Relaxed structures: Pm-3m RuAl(100) on Pnma TiB(001)

2 cells of RuAl(100) on 1 of TiB(001), with [010] along [010]; the film is strained by +2.4% and +2.3% in the plane and −1.8% along its normal. The learned potential PET-MAD placed the film on the substrate, for up to three pairs of terminations. DFT then relaxed up to 6 Å on each side of the interface, with the rest of the substrate held and the rest of the film rigid, and the same atoms of each slab alone.

The interface (8 Al, 12 B, 8 Ru and 12 Ti atoms), relaxed in r2SCAN+rVV10:
40
Lattice="3.0472 0 0 0 6.1006 0 0 0 38.4" pbc="T T F"
Ti 2.28 1.105 7.153
Ti 2.283 4.132 8.161
B 0.757 5.927 8.261
B 2.283 0.151 9.197
Ti 0.761 1.974 9.286
Ti 0.76 4.988 10.42
B 2.284 3.221 10.571
B 0.76 2.857 11.472
Ti 2.285 1.068 11.561
Ti 2.285 4.133 12.712
B 0.762 5.917 12.813
B 2.285 0.184 13.724
Ti 0.762 1.967 13.825
Ti 0.762 5.025 14.997
B 2.286 3.238 15.081
B 0.762 2.865 15.995
Ti 2.286 1.094 16.084
Ti 2.286 4.113 17.248
B 0.762 5.912 17.348
B 2.286 0.172 18.207
Ti 0.763 1.915 18.377
B 2.286 3.214 19.486
Ti 0.763 5.136 19.562
B 0.763 2.868 20.434
Ru 2.286 1.189 20.79
Ru 2.286 4.139 21.429
Al 0.763 5.863 22.671
Al 0.763 2.609 22.806
Ru 2.287 1.158 24.121
Ru 2.287 4.25 24.171
Al 0.763 2.691 25.634
Al 0.763 5.764 25.643
Ru 2.287 1.174 27.089
Ru 2.287 4.224 27.089
Al 0.764 2.699 28.502
Al 0.764 5.749 28.502
Ru 2.287 1.172 30.068
Ru 2.287 4.222 30.068
Al 0.763 2.7 31.272
Al 0.763 5.75 31.272

The slab of Pnma TiB(001) alone (12 B and 12 Ti atoms), relaxed in r2SCAN+rVV10:
24
Lattice="3.0472 0 0 0 6.1006 0 0 0 26.88" pbc="T T F"
Ti 2.28 1.105 6.926
Ti 2.283 4.132 7.934
B 0.757 5.927 8.034
B 2.283 0.151 8.97
Ti 0.761 1.974 9.059
Ti 0.76 4.988 10.193
B 2.284 3.221 10.344
B 0.76 2.857 11.245
Ti 2.285 1.068 11.334
Ti 2.285 4.133 12.485
B 0.762 5.917 12.586
B 2.285 0.184 13.497
Ti 0.762 1.967 13.598
Ti 0.762 5.007 14.755
B 2.285 3.238 14.868
Ti 2.285 1.093 15.827
B 0.762 2.866 15.782
Ti 2.285 4.098 17.084
B 0.762 5.888 17.071
B 2.285 0.168 17.911
Ti 0.762 1.868 18.137
Ti 0.762 5.256 19.269
B 2.285 3.376 19.454
B 0.762 3.192 19.864

The strained slab of Pm-3m RuAl(100) alone (8 Al and 8 Ru atoms), relaxed in r2SCAN+rVV10:
16
Lattice="3.0472 0 0 0 6.1006 0 0 0 23.04" pbc="T T F"
Ru 2.287 1.418 6.584
Ru 2.287 3.962 6.576
Al 0.764 5.737 7.847
Al 0.763 2.695 8.133
Ru 2.287 1.122 9.392
Ru 2.287 4.262 9.396
Al 0.763 2.691 10.874
Al 0.763 5.743 10.887
Ru 2.287 1.166 12.314
Ru 2.287 4.217 12.314
Al 0.764 2.692 13.727
Al 0.764 5.742 13.727
Ru 2.287 1.165 15.293
Ru 2.287 4.215 15.293
Al 0.763 2.693 16.496
Al 0.763 5.743 16.496

The interface (8 Al, 12 B, 8 Ru and 12 Ti atoms), relaxed in r2SCAN+rVV10:
40
Lattice="3.0472 0 0 0 6.1006 0 0 0 38.4" pbc="T T F"
Ti 2.284 1.151 7.239
B 0.76 2.709 7.371
Ti 2.285 4.114 8.229
B 0.761 5.915 8.485
B 2.284 0.15 9.339
Ti 0.76 1.946 9.504
Ti 0.761 4.99 10.61
B 2.284 3.22 10.74
B 0.76 2.865 11.646
Ti 2.285 1.068 11.749
Ti 2.285 4.133 12.894
B 0.762 5.917 12.995
B 2.285 0.184 13.906
Ti 0.762 1.967 14.007
B 2.286 3.229 15.216
Ti 0.762 5.069 15.195
B 0.762 2.891 16.077
Ti 2.286 1.14 16.41
Ti 2.286 4.085 17.351
B 0.763 5.904 17.634
B 2.286 0.029 18.514
Ti 0.763 1.698 19.185
B 2.287 3.27 19.271
Ti 0.763 4.818 19.761
Ru 2.287 0.269 21.047
Ru 2.287 3.167 21.247
Al 0.764 4.816 22.643
Al 0.763 1.639 22.689
Ru 2.287 0.17 24.083
Ru 2.287 3.238 24.08
Al 0.764 1.693 25.557
Al 0.764 4.75 25.561
Ru 2.287 0.167 27.033
Ru 2.287 3.217 27.033
Al 0.765 1.692 28.446
Al 0.765 4.742 28.446
Ru 2.287 0.165 30.012
Ru 2.287 3.215 30.012
Al 0.764 1.693 31.215
Al 0.764 4.744 31.215

The slab of Pnma TiB(001) alone (12 B and 12 Ti atoms), relaxed in r2SCAN+rVV10:
24
Lattice="3.0472 0 0 0 6.1006 0 0 0 25.6" pbc="T T F"
Ti 2.284 1.151 6.588
B 0.76 2.709 6.72
Ti 2.285 4.114 7.577
B 0.761 5.915 7.834
B 2.284 0.15 8.688
Ti 0.76 1.946 8.853
Ti 0.761 4.99 9.959
B 2.284 3.22 10.089
B 0.76 2.865 10.995
Ti 2.285 1.068 11.098
Ti 2.285 4.133 12.243
B 0.762 5.917 12.344
B 2.285 0.184 13.255
Ti 0.762 1.967 13.356
Ti 0.762 5.034 14.527
B 2.285 3.231 14.594
B 0.762 2.869 15.518
Ti 2.285 1.106 15.64
Ti 2.285 4.149 16.743
B 0.762 5.931 16.914
B 2.285 0.172 17.766
Ti 0.762 1.982 18.043
B 2.285 3.412 18.85
Ti 0.762 4.963 19.017
